Relaxed structures: Pmc21 AlInN2(010) [wurtzite (10-10)] on I4/mmm Bi2O2Se(101)

4 cells of AlInN2(010) on 3 of Bi2O2Se(101), with [100] along [1-1-1]; the film is strained by +3.9% and +1.9% in the plane and −1.7% along its normal. The learned potential PET-MAD placed the film on the substrate, for up to three pairs of terminations. DFT then relaxed up to 6 Å on each side of the interface, with the rest of the substrate held and the rest of the film rigid, and the same atoms of each slab alone.

The interface (32 Al, 36 Bi, 32 In, 64 N, 36 O and 18 Se atoms), relaxed in r2SCAN+rVV10:
218
Lattice="1.9422 6.4131 0 -9.7112 6.4131 0 0 0 57.6" pbc="T T F"
Bi -0.015 1.358 7.129
Bi -5.842 7.771 7.129
Bi -1.958 7.771 7.129
O -1.944 2.594 7.306
O -7.77 9.007 7.306
O -3.886 9.007 7.306
Se -7.763 5.837 8.229
Se -3.879 5.837 8.229
Se 0.006 5.837 8.229
O -0.001 2.232 9.108
O -5.827 8.645 9.108
O -1.943 8.645 9.108
Bi -1.945 3.426 9.318
Bi -7.772 9.839 9.318
Bi -3.887 9.839 9.318
Bi -0.001 0.46 10.704
Bi -5.828 6.873 10.704
Bi -1.943 6.873 10.704
O -1.942 1.754 10.989
O -7.769 8.167 10.989
O -3.884 8.167 10.989
Se -3.884 4.706 11.909
Se 0 4.706 11.909
Se -5.827 11.119 11.909
O 0 1.205 12.835
O -5.827 7.618 12.835
O -1.942 7.618 12.835
Bi -1.942 2.407 13.217
Bi -7.769 8.82 13.217
Bi -3.885 8.82 13.217
Bi -5.827 5.828 14.304
Bi -1.942 5.828 14.304
Bi -7.769 12.241 14.304
O -7.769 7.03 14.686
O -3.885 7.03 14.686
O 0 7.03 14.686
Se -3.885 3.529 15.611
Se 0 3.529 15.611
Se -5.827 9.942 15.611
O 0 0.029 16.537
O -5.827 6.442 16.537
O -1.942 6.442 16.537
Bi -7.769 7.644 16.919
Bi -3.884 7.644 16.919
Bi 0 7.644 16.919
Bi -5.827 4.652 18.006
Bi -1.942 4.652 18.006
Bi -7.769 11.065 18.006
O -7.769 5.854 18.388
O -3.884 5.854 18.388
O 0 5.854 18.388
Se 0 2.353 19.314
Se -5.827 8.766 19.314
Se -1.942 8.766 19.314
O -5.827 5.265 20.239
O -1.942 5.265 20.239
O -7.769 11.678 20.239
Bi -7.769 6.467 20.621
Bi -3.885 6.467 20.621
Bi 0 6.467 20.621
Bi -1.942 3.475 21.708
Bi -7.769 9.888 21.708
Bi -3.885 9.888 21.708
O -3.884 4.677 22.09
O 0 4.677 22.09
O -5.827 11.09 22.09
Se -5.784 7.598 23.001
Se -1.943 7.624 23.006
Se 0.024 1.177 23.053
O -5.874 4.13 23.89
O -1.899 4.136 23.945
O -7.758 10.562 23.923
Bi 0.065 5.306 24.212
Bi -3.936 5.439 24.175
Bi -7.797 5.328 24.278
Bi -3.972 8.796 25.413
Bi -1.905 2.469 25.513
O -3.952 3.64 25.682
O 0.019 3.62 25.794
O -5.745 9.99 25.946
Bi -7.878 8.815 26.043
Se -5.77 6.434 26.523
Se -2.1 6.71 26.776
Se -9.517 6.756 27.188
O -2.041 3.424 27.477
Bi -3.936 4.609 27.581
Bi -0.444 4.855 27.861
O -3.615 9.458 27.869
O -7.739 9.731 28.034
Bi -5.584 10.644 28.128
In 0.088 0.529 29.906
In -3.308 8.579 29.903
N -0.874 4.364 30.078
N 0.012 7.534 30.123
N -5.391 9.231 30.122
In -8.457 10.034 30.097
N -6.349 5.899 30.161
In -4.341 5.388 30.406
Al -1.963 2.861 30.799
Al -6.378 7.7 30.826
Al -0.96 6.156 30.883
N -3.839 3.418 31.012
N -2.844 6.745 30.996
N -8.222 8.177 31.024
Al -5.378 10.934 31.035
N -7.22 11.504 31.011
N -1.153 2.674 32.564
N -0.193 5.858 32.615
N -5.509 7.475 32.563
Al -3.658 6.97 32.744
Al -9.045 8.49 32.712
N -4.531 10.657 32.688
Al -8.067 11.735 32.713
Al -4.639 3.666 32.758
N -3.629 5.165 33.514
N -8.011 9.95 33.523
In -1.494 4.503 33.619
In -6.827 6.138 33.632
N -8.975 6.742 33.551
In -0.492 7.722 33.611
N -2.63 8.353 33.569
In -5.893 9.303 33.638
In -4.169 5.315 35.64
In -9.51 6.918 35.64
In -3.198 8.521 35.64
In -8.539 10.125 35.64
N -0.967 4.346 35.726
N -6.308 5.949 35.726
N 0.004 7.552 35.726
N -5.337 9.155 35.726
Al -1.985 2.906 36.552
Al -1.014 6.113 36.552
Al -6.355 7.716 36.552
Al -5.384 10.922 36.552
N -3.829 3.468 36.687
N -2.858 6.675 36.687
N -8.199 8.278 36.687
N -7.228 11.485 36.687
N -1.157 2.665 38.239
N -0.186 5.872 38.239
N -5.528 7.475 38.239
N -4.556 10.682 38.239
Al -4.656 3.707 38.374
Al -3.685 6.914 38.374
Al -9.026 8.517 38.374
Al -8.055 11.724 38.374
N -3.638 5.147 39.201
N -8.979 6.75 39.201
N -2.666 8.354 39.201
N -8.008 9.957 39.201
In -1.498 4.512 39.288
In -6.839 6.115 39.288
In -0.527 7.719 39.288
In -5.868 9.322 39.288
In -4.169 5.315 41.302
In -9.51 6.918 41.302
In -3.198 8.521 41.302
In -8.539 10.125 41.302
N -0.967 4.346 41.388
N -6.308 5.949 41.388
N 0.004 7.552 41.388
N -5.337 9.155 41.388
Al -1.985 2.906 42.215
Al -1.014 6.113 42.215
Al -6.355 7.716 42.215
Al -5.384 10.922 42.215
N -3.829 3.468 42.349
N -2.858 6.675 42.349
N -8.199 8.278 42.349
N -7.228 11.485 42.349
N -1.157 2.665 43.902
N -0.186 5.872 43.902
N -5.528 7.475 43.902
N -4.556 10.682 43.902
Al -4.656 3.707 44.036
Al -3.685 6.914 44.036
Al -9.026 8.517 44.036
Al -8.055 11.724 44.036
N -3.638 5.147 44.863
N -8.979 6.75 44.863
N -2.666 8.354 44.863
N -8.008 9.957 44.863
In -1.498 4.512 44.951
In -6.839 6.115 44.951
In -0.527 7.719 44.951
In -5.868 9.322 44.951
N -0.95 4.346 47.043
In -4.148 5.306 46.97
N -6.291 5.949 47.043
In -9.489 6.909 46.97
N 0.022 7.552 47.043
In -3.177 8.512 46.97
N -5.32 9.155 47.043
In -8.518 10.115 46.97
Al -1.983 2.908 47.811
Al -1.012 6.115 47.811
Al -6.353 7.718 47.811
Al -5.382 10.925 47.811
N -3.818 3.457 48.005
N -2.847 6.664 48.005
N -8.188 8.267 48.005
N -7.217 11.473 48.005
N -1.174 2.665 49.563
N -0.202 5.872 49.563
N -5.544 7.475 49.563
N -4.572 10.681 49.563
Al -4.662 3.711 49.77
Al -3.691 6.918 49.77
Al -9.032 8.521 49.77
Al -8.061 11.728 49.77
In -1.713 4.578 50.324
In -7.054 6.181 50.324
In -0.742 7.784 50.324
In -6.083 9.387 50.324
N -3.676 5.163 50.486
N -9.018 6.766 50.486
N -2.705 8.369 50.486
N -8.046 9.973 50.486

The strained slab of Pmc21 AlInN2(010) [wurtzite (10-10)] alone (32 Al, 32 In and 64 N atoms), relaxed in r2SCAN+rVV10:
128
Lattice="1.9422 6.4131 0 -9.7112 6.4131 0 0 0 33.6" pbc="T T F"
N -0.99 4.362 6.612
N -6.331 5.965 6.612
N -0.019 7.569 6.612
N -5.36 9.172 6.612
In 0.01 0.567 6.753
In 0.982 3.773 6.753
In -4.36 5.377 6.753
In -3.389 8.583 6.753
Al -1.975 2.91 7.316
Al -1.004 6.116 7.316
Al -6.345 7.719 7.316
Al -5.373 10.926 7.316
N -3.83 3.466 7.53
N -2.859 6.673 7.53
N -8.2 8.276 7.53
N -7.229 11.483 7.53
N -1.138 2.657 9.093
N -0.167 5.864 9.092
N -5.508 7.467 9.093
N -4.537 10.674 9.093
Al -4.646 3.712 9.274
Al -3.675 6.918 9.274
Al -9.016 8.521 9.274
Al -8.045 11.728 9.274
In -1.471 4.508 10.114
N -3.612 5.15 10.051
In -6.812 6.111 10.115
N -8.954 6.753 10.051
In -0.5 7.714 10.114
N -2.641 8.356 10.051
In -5.841 9.318 10.115
N -7.982 9.959 10.051
In -4.161 5.317 12.146
In -9.502 6.92 12.146
In -3.19 8.523 12.146
In -8.531 10.127 12.146
N -0.96 4.348 12.232
N -6.301 5.951 12.232
N 0.012 7.554 12.232
N -5.33 9.157 12.232
Al -1.977 2.908 13.058
Al -1.006 6.115 13.058
Al -6.347 7.718 13.058
Al -5.376 10.925 13.058
N -3.821 3.47 13.193
N -2.85 6.677 13.193
N -8.191 8.28 13.193
N -7.22 11.487 13.193
N -1.15 2.667 14.745
N -0.179 5.874 14.745
N -5.52 7.477 14.745
N -4.549 10.684 14.745
Al -4.649 3.709 14.88
Al -3.678 6.916 14.88
Al -9.019 8.519 14.88
Al -8.047 11.726 14.88
N -3.63 5.149 15.707
N -8.971 6.752 15.707
N -2.659 8.356 15.707
N -8 9.959 15.707
In -1.49 4.514 15.794
In -6.832 6.117 15.794
In -0.519 7.721 15.794
In -5.86 9.324 15.794
In -4.161 5.317 17.808
In -9.502 6.92 17.808
In -3.19 8.523 17.808
In -8.531 10.127 17.808
N -0.96 4.348 17.894
N -6.301 5.951 17.894
N 0.012 7.554 17.894
N -5.33 9.157 17.894
Al -1.977 2.908 18.721
Al -1.006 6.115 18.721
Al -6.347 7.718 18.721
Al -5.376 10.925 18.721
N -3.821 3.47 18.855
N -2.85 6.677 18.855
N -8.191 8.28 18.855
N -7.22 11.487 18.855
N -1.15 2.667 20.408
N -0.179 5.874 20.408
N -5.52 7.477 20.408
N -4.549 10.684 20.408
Al -4.649 3.709 20.543
Al -3.678 6.916 20.543
Al -9.019 8.519 20.543
Al -8.047 11.726 20.543
N -3.63 5.149 21.369
N -8.971 6.752 21.369
N -2.659 8.356 21.369
N -8 9.959 21.369
In -1.49 4.514 21.457
In -6.832 6.117 21.457
In -0.519 7.721 21.457
In -5.86 9.324 21.457
N -0.942 4.348 23.549
In -4.14 5.308 23.476
N -6.283 5.951 23.549
In -9.482 6.911 23.476
N 0.029 7.554 23.549
In -3.169 8.514 23.476
N -5.312 9.158 23.549
In -8.51 10.117 23.476
Al -1.975 2.91 24.317
Al -1.004 6.117 24.317
Al -6.345 7.72 24.317
Al -5.374 10.927 24.317
N -3.811 3.459 24.511
N -2.839 6.666 24.511
N -8.181 8.269 24.511
N -7.209 11.476 24.511
N -1.166 2.667 26.069
N -0.195 5.873 26.069
N -5.536 7.477 26.069
N -4.565 10.683 26.069
Al -4.654 3.713 26.276
Al -3.683 6.92 26.276
Al -9.024 8.523 26.276
Al -8.053 11.73 26.276
In -1.705 4.58 26.83
In -7.046 6.183 26.83
In -0.734 7.786 26.83
In -6.075 9.389 26.83
N -3.669 5.165 26.992
N -9.01 6.768 26.992
N -2.697 8.371 26.992
N -8.039 9.975 26.992
